Relaxed surfaces of InSb3Te6 (P21/m)

Miller indices refer to the conventional cell with roughly a = 13.1 Å, b = 4.3 Å, c = 14.2 Å, beta = 115.5°. A slab's termination, or an adsorbate's site, needn't be the most stable one. Unless it was free, the lattice is the bulk crystal's, which may come from another functional.

A (201) slab (6 In, 18 Sb and 36 Te atoms), relaxed in r2SCAN+rVV10 with the first 39 atoms held:
60
Lattice="4.167 0 0 0 35.2894 0 0 0 30.4083" pbc="T T F"
Te 1.042 28.213 11.447
Sb 3.125 1.751 11.569
Te 3.125 10.228 11.749
Sb 1.042 12.426 11.981
Te 3.125 14.594 12.047
Sb 1.042 5.365 12.354
Te 3.125 32.195 12.575
Te 1.042 18.073 12.712
Te 1.042 0.322 12.932
In 3.125 26.901 13.138
In 1.042 30.332 13.295
Te 3.125 21.622 13.501
Te 3.125 3.871 13.721
Te 1.042 25.039 13.858
Sb 3.125 16.579 14.079
Te 1.042 7.35 14.386
Sb 3.125 9.518 14.452
Te 1.042 11.716 14.684
Sb 1.042 20.193 14.864
Te 3.125 29.02 14.986
Te 1.042 14.868 15.724
Sb 3.125 23.694 15.847
Te 3.125 32.172 16.026
Te 3.125 1.249 16.324
Sb 1.042 34.37 16.258
Sb 1.042 27.309 16.631
Te 3.125 18.849 16.852
Te 1.042 4.727 16.99
Te 1.042 22.266 17.21
In 3.125 13.556 17.415
In 1.042 16.987 17.572
Te 3.125 8.277 17.778
Te 3.125 25.815 17.998
Te 1.042 11.693 18.135
Sb 3.125 3.234 18.356
Te 1.042 29.294 18.663
Sb 3.125 31.462 18.729
Te 1.042 33.66 18.961
Sb 1.042 6.848 19.141
Te 1.042 6.089 6.942
Te 3.125 10.205 8.239
Te 1.042 31.469 8.41
In 1.042 8.393 8.629
In 3.125 5.073 8.683
Te 3.125 35.113 9.118
Te 1.042 3.151 9.703
Sb 3.125 30.309 9.991
Sb 1.042 33.785 10.562
Te 3.125 7.028 10.688
Te 3.125 15.691 19.327
Sb 3.125 10.468 20.326
Te 3.125 18.981 20.448
Sb 1.042 21.362 20.88
Te 3.125 23.336 21.025
Sb 1.042 14.138 21.185
Te 1.042 8.901 21.578
Te 3.125 12.467 22.477
Te 1.042 16.085 23.17
Sb 3.125 18.453 23.18
Te 1.042 20.634 23.608

A (201) slab (6 In, 18 Sb and 36 Te atoms), relaxed in r2SCAN+rVV10 with the first 39 atoms held:
60
Lattice="4.167 0 0 0 35.2894 0 0 0 30.4083" pbc="T T F"
Te 1.042 28.213 11.447
Sb 3.125 1.751 11.569
Te 3.125 10.228 11.749
Sb 1.042 12.426 11.981
Te 3.125 14.594 12.047
Sb 1.042 5.365 12.354
Te 3.125 32.195 12.575
Te 1.042 18.073 12.712
Te 1.042 0.322 12.932
In 3.125 26.901 13.138
In 1.042 30.332 13.295
Te 3.125 21.622 13.501
Te 3.125 3.871 13.721
Te 1.042 25.039 13.858
Sb 3.125 16.579 14.079
Te 1.042 7.35 14.386
Sb 3.125 9.518 14.452
Te 1.042 11.716 14.684
Sb 1.042 20.193 14.864
Te 3.125 29.02 14.986
Te 1.042 14.868 15.724
Sb 3.125 23.694 15.847
Te 3.125 32.172 16.026
Te 3.125 1.249 16.324
Sb 1.042 34.37 16.258
Sb 1.042 27.309 16.631
Te 3.125 18.849 16.852
Te 1.042 4.727 16.99
Te 1.042 22.266 17.21
In 3.125 13.556 17.415
In 1.042 16.987 17.572
Te 3.125 8.277 17.778
Te 3.125 25.815 17.998
Te 1.042 11.693 18.135
Sb 3.125 3.234 18.356
Te 1.042 29.294 18.663
Sb 3.125 31.462 18.729
Te 1.042 33.66 18.961
Sb 1.042 6.848 19.141
Te 1.042 6.126 6.939
Te 3.125 10.229 8.279
Te 1.042 31.304 8.478
In 1.042 8.402 8.65
In 3.125 5.057 8.663
Te 3.125 34.963 9.189
Sb 3.125 29.519 9.264
Te 1.042 3.163 9.674
Sb 1.042 33.549 10.601
Te 3.125 7.019 10.681
Te 3.125 15.695 19.327
Sb 3.125 10.479 20.324
Te 3.125 18.975 20.442
Sb 1.042 21.399 20.871
Te 3.125 23.365 21.102
Sb 1.042 14.154 21.191
Te 1.042 8.909 21.575
Te 3.125 12.472 22.469
Te 1.042 16.081 23.183
Sb 3.125 18.467 23.167
Te 1.042 20.633 23.597

A (201) slab (6 In, 18 Sb and 36 Te atoms), relaxed in r2SCAN+rVV10 with the first 20 atoms held:
60
Lattice="4.167 0 0 0 35.2894 0 0 0 26.433" pbc="T T F"
Te 1.042 28.213 11.447
Sb 3.125 1.751 11.569
Te 3.125 10.228 11.749
Sb 1.042 12.426 11.981
Te 3.125 14.594 12.047
Sb 1.042 5.365 12.354
Te 3.125 32.195 12.575
Te 1.042 18.073 12.712
Te 1.042 0.322 12.932
In 3.125 26.901 13.138
In 1.042 30.332 13.295
Te 3.125 21.622 13.501
Te 3.125 3.871 13.721
Te 1.042 25.039 13.858
Sb 3.125 16.579 14.079
Te 1.042 7.35 14.386
Sb 3.125 9.518 14.452
Te 1.042 11.716 14.684
Sb 1.042 20.193 14.864
Te 3.125 29.02 14.986
Te 1.042 6.136 6.923
Te 3.125 23.229 7.039
Sb 3.125 15.061 7.34
Sb 1.042 25.554 7.383
Te 3.125 27.769 7.546
Sb 1.042 18.565 8.044
Te 3.125 10.221 8.141
Te 1.042 13.381 8.241
Te 1.042 31.4 8.295
In 3.125 5.049 8.639
In 1.042 8.395 8.679
Te 3.125 35.015 9.152
Te 3.125 17.046 9.479
Sb 3.125 29.833 9.581
Te 1.042 3.173 9.663
Sb 3.125 22.801 9.781
Te 1.042 20.522 9.957
Te 1.042 24.971 10.125
Sb 1.042 33.595 10.541
Te 3.125 7.04 10.634
Te 1.042 14.904 15.799
Sb 3.125 23.638 15.892
Te 3.125 32.262 16.308
Te 3.125 1.422 16.476
Sb 1.042 34.433 16.652
Te 3.125 18.771 16.77
Sb 1.042 27.4 16.852
Te 1.042 4.898 16.954
Te 1.042 22.218 17.281
In 3.125 13.549 17.754
In 1.042 16.895 17.794
Te 3.125 25.834 18.138
Te 3.125 8.563 18.192
Te 1.042 11.723 18.292
Sb 3.125 3.378 18.389
Te 1.042 29.465 18.887
Sb 3.125 31.68 19.05
Sb 1.042 6.882 19.093
Te 1.042 34.004 19.394
Te 3.125 15.808 19.51

A (20-1) slab (6 In, 18 Sb and 36 Te atoms), relaxed in r2SCAN+rVV10 with the first 20 atoms held:
60
Lattice="4.167 0 0 0 24.9009 0 0 0 30.4478" pbc="T T F"
Te 1.042 3.277 13.232
Sb 3.125 9.614 13.642
Te 1.042 15.333 13.585
Te 3.125 19.236 13.647
Te 1.042 7.24 13.661
Te 1.042 11.638 13.675
Sb 3.125 0.934 13.753
Te 1.042 23.861 13.762
In 3.125 5.125 13.988
Sb 3.125 16.863 15.123
Sb 1.042 20.674 15.325
In 1.042 7.51 16.46
Sb 1.042 11.701 16.695
Te 3.125 13.676 16.686
Te 3.125 0.997 16.773
Sb 1.042 3.021 16.806
Te 3.125 5.395 16.787
Te 1.042 18.3 16.801
Te 3.125 22.203 16.863
Te 3.125 9.358 17.216
Te 1.042 3.175 6.783
Te 3.125 6.947 7.116
Te 1.042 15.357 7.205
Te 1.042 19.385 7.182
Te 1.042 10.906 7.347
Te 1.042 24.119 7.559
Sb 3.125 12.813 7.731
In 3.125 17.291 7.723
Sb 3.125 22.076 7.686
Sb 3.125 4.385 8.359
Sb 1.042 7.93 9.093
In 1.042 19.551 10.109
Te 3.125 1.338 10.549
Te 1.042 5.516 10.509
Te 3.125 21.706 10.528
Te 3.125 12.989 10.623
Sb 1.042 15.164 10.626
Te 3.125 17.482 10.58
Sb 1.042 24.247 10.609
Te 3.125 9.517 10.79
Te 1.042 3.118 19.657
Sb 3.125 13.289 19.839
Sb 3.125 22.372 19.821
Te 1.042 24.548 19.825
Te 3.125 7.119 19.939
Te 1.042 11.298 19.898
Te 1.042 15.83 19.92
Te 1.042 20.055 19.868
In 3.125 17.985 20.338
Sb 3.125 4.706 21.355
Sb 1.042 8.251 22.089
In 1.042 20.246 22.725
Sb 1.042 24.723 22.717
Sb 1.042 15.46 22.761
Te 3.125 13.418 22.888
Te 3.125 1.73 23.101
Te 3.125 22.18 23.243
Te 1.042 5.688 23.332
Te 3.125 18.151 23.265
Te 3.125 9.46 23.665
